Relaxed surfaces of Ti2RuOs (Fm-3m)

Miller indices refer to the conventional cell with roughly a = 6.2 Å. A slab's termination, or an adsorbate's site, needn't be the most stable one. Unless it was free, the lattice is the bulk crystal's, which may come from another functional.

A (110) slab (7 Os, 7 Ru and 14 Ti atoms), relaxed in r2SCAN:
28
Lattice="4.3474 0 0 0 6.1481 0 0 0 27.7421" pbc="T T F"
Ti 2.174 1.547 7.333
Ti 2.174 4.601 7.333
Ru 0 0 7.492
Os 0 3.074 7.497
Os 2.174 0 9.535
Ti 0 1.538 9.497
Ru 2.174 3.074 9.547
Ti 0 4.61 9.497
Ru 0 0 11.71
Ti 2.174 1.535 11.693
Os 0 3.074 11.714
Ti 2.174 4.613 11.693
Os 2.174 0 13.871
Ti 0 1.538 13.871
Ru 2.174 3.074 13.871
Ti 0 4.61 13.871
Ru 0 0 16.032
Ti 2.174 1.535 16.05
Os 0 3.074 16.028
Ti 2.174 4.613 16.05
Os 2.174 0 18.207
Ti 0 1.538 18.245
Ru 2.174 3.074 18.195
Ti 0 4.61 18.245
Ru 0 0 20.25
Os 0 3.074 20.245
Ti 2.174 1.547 20.409
Ti 2.174 4.601 20.409

A (111) slab (8 Os, 8 Ru and 16 Ti atoms), relaxed in r2SCAN:
32
Lattice="4.3474 0 0 0 7.5299 0 0 0 28.8984" pbc="T T F"
Ru 0 7.45 7.688
Ti 0 2.575 8.317
Ti 2.174 6.221 8.293
Os 2.174 1.288 9.145
Os 0 4.974 9.195
Ti 2.174 3.752 9.906
Ti 0 7.524 10.005
Ru 0 2.5 10.9
Ru 2.174 6.282 10.907
Ti 2.174 1.258 11.768
Ti 0 5.013 11.78
Os 0 0.002 12.703
Os 2.174 3.761 12.668
Ti 0 2.508 13.568
Ti 2.174 6.273 13.564
Ru 0 5.011 14.446
Ru 2.174 1.264 14.452
Ti 0 0.001 15.334
Ti 2.174 3.767 15.331
Os 0 2.514 16.23
Os 2.174 6.273 16.196
Ti 2.174 1.262 17.118
Ti 0 5.017 17.13
Ru 2.174 3.775 17.998
Ru 0 7.523 17.991
Ti 2.174 6.28 18.894
Ti 0 2.522 18.992
Os 2.174 1.301 19.703
Os 0 4.987 19.753
Ti 0 0.054 20.606
Ti 2.174 3.7 20.581
Ru 2.174 6.354 21.21

A (331) slab (16 Os, 16 Ru and 32 Ti atoms), relaxed in r2SCAN:
64
Lattice="8.6947 0 0 2.1737 9.4749 0 0 0 25.9838" pbc="T T F"
Ru 2.174 9.398 7.66
Ti 4.384 7.927 7.818
Ti 8.656 7.928 7.817
Os 2.176 6.499 8.233
Os 6.519 6.49 8.224
Ti 4.337 4.965 8.389
Ti 8.705 4.982 8.388
Ru 2.178 3.495 8.883
Ru 6.52 3.482 8.892
Ti 4.344 1.927 9.061
Ti 8.695 1.994 9.091
Os 2.196 0.471 9.494
Os 6.495 0.47 9.492
Ti 2.174 8.479 9.839
Ti 6.519 8.496 9.755
Ru 4.341 6.976 10.201
Ru 8.701 6.98 10.197
Ti 2.177 5.476 10.513
Ti 6.518 5.48 10.504
Os 4.347 3.984 10.873
Os 8.695 4.007 10.888
Ti 2.177 2.503 11.189
Ti 6.517 2.503 11.189
Ru 4.343 1.014 11.568
Ru 8.698 1.028 11.585
Ti 4.354 8.994 11.927
Ti 8.687 8.992 11.926
Os 2.176 7.483 12.314
Os 6.519 7.489 12.286
Ti 4.349 5.988 12.657
Ti 8.693 5.984 12.652
Ru 2.18 4.484 12.995
Ru 6.514 4.493 12.988
Ti 4.346 2.989 13.327
Ti 8.697 2.993 13.332
Os 2.176 1.487 13.698
Os 6.519 1.493 13.67
Ti 2.181 9.459 14.058
Ti 6.514 9.457 14.057
Ru 8.691 7.948 14.399
Ru 4.352 7.962 14.416
Ti 2.177 6.473 14.795
Ti 6.518 6.473 14.795
Os 4.348 4.992 15.111
Os 8.694 4.969 15.096
Ti 2.177 3.496 15.48
Ti 6.518 3.5 15.471
Ru 4.354 2.001 15.783
Ru 8.688 1.996 15.787
Ti 6.521 0.497 16.144
Ti 2.175 0.48 16.229
Os 2.199 8.506 16.492
Os 6.498 8.505 16.49
Ti 4.35 7.049 16.923
Ti 8.695 6.982 16.893
Ru 2.174 5.494 17.091
Ru 6.517 5.482 17.101
Ti 4.358 4.011 17.595
Ti 8.685 3.994 17.596
Os 2.176 2.486 17.759
Os 6.519 2.477 17.75
Ti 4.311 1.049 18.165
Ti 8.734 1.048 18.167
Ru 8.695 9.053 18.324

A (211) slab (9 Os, 9 Ru and 18 Ti atoms), relaxed in r2SCAN:
36
Lattice="4.3474 0 0 0 10.6488 0 0 0 24.7398" pbc="T T F"
Ti 2.174 0.957 7.434
Ti 2.174 6.32 7.442
Ru 2.174 3.502 7.583
Os 2.174 8.86 7.593
Ti 0 2.713 8.541
Ti 0 8.036 8.545
Ru 0 0.12 8.59
Os 0 5.423 8.605
Ti 2.174 4.43 9.832
Ti 2.174 9.745 9.848
Os 2.174 1.764 9.876
Ru 2.174 7.085 9.888
Ti 0 0.877 11.093
Ru 0 3.545 11.108
Ti 0 6.204 11.097
Os 0 8.864 11.124
Ru 2.174 0 12.37
Ti 2.174 2.66 12.359
Os 2.174 5.324 12.37
Ti 2.174 7.989 12.381
Os 0 1.784 13.616
Ti 0 4.445 13.643
Ru 0 7.104 13.632
Ti 0 9.771 13.646
Ti 2.174 0.903 14.892
Ru 2.174 3.564 14.852
Ti 2.174 6.219 14.908
Os 2.174 8.885 14.864
Os 0 5.225 16.134
Ti 0 2.613 16.194
Ti 0 7.936 16.199
Ru 0 10.529 16.15
Os 2.174 1.788 17.147
Ru 2.174 7.147 17.157
Ti 2.174 4.329 17.298
Ti 2.174 9.692 17.306

A (311) slab (14 Os, 14 Ru and 28 Ti atoms), relaxed in r2SCAN:
56
Lattice="4.3474 0 0 0 14.4186 0 0 0 27.6761" pbc="T T F"
Os 0 1.347 7.615
Ti 2.174 5.715 7.91
Ti 0 13.272 7.889
Ru 2.174 3.412 8.425
Ru 0 10.468 8.491
Ti 2.174 0.717 8.717
Ti 0 7.914 8.782
Os 0 5.309 9.218
Os 2.174 12.584 9.168
Ti 2.174 9.864 9.541
Ti 0 2.665 9.657
Ru 2.174 7.21 10.072
Ru 0 0.011 10.162
Ti 0 11.773 10.531
Ti 2.174 4.574 10.638
Os 2.174 1.971 11.105
Os 0 9.144 11.05
Ti 0 6.545 11.522
Ti 2.174 13.761 11.491
Ru 0 3.939 12.026
Ru 2.174 11.13 11.952
Ti 2.174 8.518 12.424
Ti 0 1.323 12.465
Os 2.174 5.905 12.933
Os 0 13.107 12.894
Ti 0 10.477 13.347
Ti 2.174 3.279 13.417
Ru 2.174 0.655 13.838
Ru 0 7.865 13.838
Ti 0 5.252 14.329
Ti 2.174 12.45 14.259
Os 2.174 9.824 14.743
Os 0 2.623 14.782
Ti 0 14.407 15.211
Ti 2.174 7.211 15.252
Ru 0 11.79 15.65
Ru 2.174 4.599 15.724
Ti 2.174 1.969 16.185
Ti 0 9.184 16.154
Os 0 6.585 16.626
Os 2.174 13.758 16.571
Ti 2.174 11.156 17.038
Ti 0 3.956 17.145
Ru 0 1.3 17.514
Ru 2.174 8.52 17.604
Ti 0 13.064 18.019
Ti 2.174 5.865 18.135
Os 2.174 3.145 18.508
Os 0 10.421 18.458
Ti 0 7.815 18.894
Ti 2.174 0.594 18.959
Ru 0 5.261 19.185
Ru 2.174 12.317 19.251
Ti 0 2.458 19.787
Ti 2.174 10.015 19.766
Os 0 14.383 20.062

A (221) slab (10 Os, 10 Ru and 20 Ti atoms), relaxed in r2SCAN:
40
Lattice="4.3474 0 0 0 13.0421 0 0 0 24.9468" pbc="T T F"
Ti 2.174 4.318 7.51
Os 0 2.934 8.036
Ru 2.174 9.265 8.089
Ti 2.174 1.414 8.379
Ti 0 7.907 8.431
Ru 0 0.006 9.016
Os 2.174 6.454 8.958
Ti 0 5.078 9.344
Ti 2.174 11.559 9.383
Ru 2.174 3.613 9.94
Os 0 10.141 9.907
Ti 0 2.18 10.414
Ti 2.174 8.694 10.395
Os 2.174 0.735 10.948
Ru 0 7.264 10.932
Ti 2.174 5.794 11.447
Ti 0 12.329 11.41
Ru 2.174 10.877 11.934
Os 0 4.353 11.957
Ti 0 9.432 12.439
Ti 2.174 2.885 12.508
Ru 0 1.44 13.013
Os 2.174 7.964 12.99
Ti 0 6.524 13.5
Ti 2.174 13.03 13.537
Ru 2.174 5.054 14.014
Os 0 11.582 13.999
Ti 2.174 10.137 14.533
Ti 0 3.624 14.552
Os 2.174 2.176 15.04
Ru 0 8.704 15.007
Ti 0 0.758 15.564
Ti 2.174 7.239 15.603
Ru 2.174 12.312 15.93
Os 0 5.864 15.989
Ti 2.174 4.411 16.516
Ti 0 10.904 16.568
Ru 0 3.052 16.858
Os 2.174 9.384 16.911
Ti 0 7.999 17.437

A (210) slab (16 Os, 16 Ru and 32 Ti atoms), relaxed in r2SCAN:
64
Lattice="6.1481 0 0 0 13.7476 0 0 0 25.6981" pbc="T T F"
Os 3.074 4.044 7.62
Ru 3.074 10.943 7.641
Ti 1.589 2.057 8.094
Ti 4.559 2.057 8.094
Ti 1.579 8.923 8.103
Ti 4.569 8.923 8.103
Ru 0 0.117 8.829
Os 3.074 0.122 8.793
Os 0 7.002 8.831
Ru 3.074 7.022 8.769
Ti 1.522 4.839 9.339
Ti 4.626 4.839 9.339
Ti 1.528 11.72 9.349
Ti 4.62 11.72 9.349
Os 0 2.796 10.095
Os 3.074 9.637 10.145
Ru 0 9.685 10.096
Ru 3.074 2.762 10.151
Ti 1.532 0.682 10.775
Ti 4.616 0.682 10.775
Ti 1.528 7.555 10.777
Ti 4.62 7.555 10.777
Ru 0 5.482 11.499
Os 3.074 5.493 11.453
Os 0 12.364 11.491
Ru 3.074 12.364 11.457
Ti 1.537 3.444 12.163
Ti 4.611 3.444 12.163
Ti 1.54 10.315 12.163
Ti 4.608 10.315 12.163
Ru 0 1.384 12.843
Os 0 8.253 12.845
Os 3.074 1.37 12.853
Ru 3.074 8.24 12.855
Ti 1.537 6.179 13.535
Ti 4.611 6.179 13.535
Ti 1.534 13.056 13.535
Ti 4.614 13.056 13.535
Os 0 4.131 14.245
Ru 3.074 4.141 14.199
Ru 0 11.007 14.241
Os 3.074 11.007 14.207
Ti 1.546 2.068 14.921
Ti 4.602 2.068 14.921
Ti 1.542 8.942 14.923
Ti 4.606 8.942 14.923
Ru 0 6.861 15.548
Os 3.074 6.828 15.603
Os 0 13.734 15.553
Ru 3.074 13.686 15.602
Ti 1.546 11.651 16.349
Ti 4.602 11.651 16.349
Ti 1.552 4.784 16.359
Ti 4.596 4.784 16.359
Ru 0 2.601 16.929
Os 3.074 2.621 16.867
Os 0 9.501 16.905
Ru 3.074 9.506 16.869
Ti 1.495 0.7 17.595
Ti 4.653 0.7 17.595
Ti 1.485 7.566 17.604
Ti 4.663 7.566 17.604
Os 0 5.579 18.078
Ru 0 12.428 18.057
